Relaxed point defects in ScIH2 (P-3m1)

Each is one defect in a periodic cell, named by the atoms that it adds and removes. Nearby atoms may have rearranged, and its site needn't be the most stable one. Unless it was free, the lattice is the bulk crystal's, which may come from another functional.

One Sc vacancy (H36I18Sc17), relaxed in r2SCAN:
71
Lattice="10.9511 0 0 -5.4755 9.4839 0 21.9022 12.6452 10.9116" pbc="T T T"
H 0 1.676 0.134
H 0 2.395 0.374
H 2.107 0.802 0.528
H 8.844 0.802 0.528
H 0 4.425 0.513
H 5.476 1.025 0.577
H 3.792 4.235 0.561
H 7.159 4.235 0.561
H -1.794 7.377 0.586
H 1.794 7.377 0.586
H 5.476 7.866 0.585
H 2.063 3.205 1.225
H 8.888 3.205 1.225
H 3.669 6.297 1.264
H 7.282 6.297 1.264
H 5.476 3.079 1.387
H 10.951 6.308 1.374
H 1.723 9.399 1.401
H 9.228 9.399 1.401
Sc 3.655 2.02 1.483
Sc 7.296 2.02 1.483
Sc 5.476 5.124 1.479
Sc 1.805 5.154 1.472
Sc 9.147 5.154 1.472
Sc 0 8.341 1.503
Sc 3.48 8.355 1.453
Sc 7.471 8.355 1.453
I 5.476 7.336 3.431
I 7.298 4.144 3.548
I 10.951 4.078 3.485
I 14.604 4.144 3.548
I 3.659 10.436 3.453
I 7.292 10.436 3.453
I 9.137 7.264 3.565
I 12.765 7.264 3.565
I 10.951 10.454 3.585
I 16.427 11.583 7.371
I 20.085 11.591 7.404
I 23.719 11.591 7.404
I 14.607 14.754 7.387
I 18.246 14.754 7.387
I 12.778 17.903 7.371
I 16.427 17.916 7.403
I 20.075 17.903 7.371
I 21.902 14.733 7.557
Sc 19.933 13.638 9.492
Sc 23.871 13.638 9.492
Sc 27.378 13.695 9.46
Sc 18.256 16.87 9.472
Sc 25.549 16.87 9.472
Sc 21.902 16.973 9.46
Sc 20.078 20.006 9.451
Sc 23.726 20.006 9.451
Sc 16.427 20.05 9.518
H 25.604 12.61 9.57
H 29.151 12.61 9.57
H 27.378 15.829 9.612
H 18.259 18.962 9.56
H 21.902 18.986 9.572
H 25.546 18.962 9.56
H 20.098 15.782 9.652
H 23.707 15.782 9.652
H 21.902 12.683 9.756
H 25.593 14.692 10.32
H 29.162 14.692 10.32
H 20.058 17.924 10.318
H 23.746 17.924 10.318
H 18.355 20.997 10.31
H 21.902 21.041 10.339
H 25.449 20.997 10.31
H 27.378 18.028 10.361
